Relaxed crystal structures

NaTl2 (I4/mmm), relaxed in r2SCAN:
{"group": "I4/mmm", "cell": {"a": 3.61, "c": 12.875}, "sites": [["Na", "2a", 0, 0, 0], ["Tl", "4e", 0, 0, 0.3325]]}

Sc3Tl2 (Immm), relaxed in r2SCAN:
{"group": "Immm", "cell": {"a": 4.575, "b": 16.079, "c": 6.362}, "sites": [["Tl", "2a", 0, 0, 0], ["Tl", "2c", 0.5, 0.5, 0], ["Sc", "4g", 0, 0.2057, 0], ["Tl", "4h", 0, 0.1917, 0.5], ["Sc", "8l", 0, 0.3998, 0.2481]]}

YTl (P4/mmm), relaxed in r2SCAN:
{"group": "P4/mmm", "cell": {"a": 3.531, "c": 4.312}, "sites": [["Y", "1a", 0, 0, 0], ["Tl", "1d", 0.5, 0.5, 0.5]]}

YTl (P4/mmm), no spin, relaxed in r2SCAN:
{"group": "P4/mmm", "cell": {"a": 3.563, "c": 4.234}, "sites": [["Y", "1a", 0, 0, 0], ["Tl", "1d", 0.5, 0.5, 0.5]]}
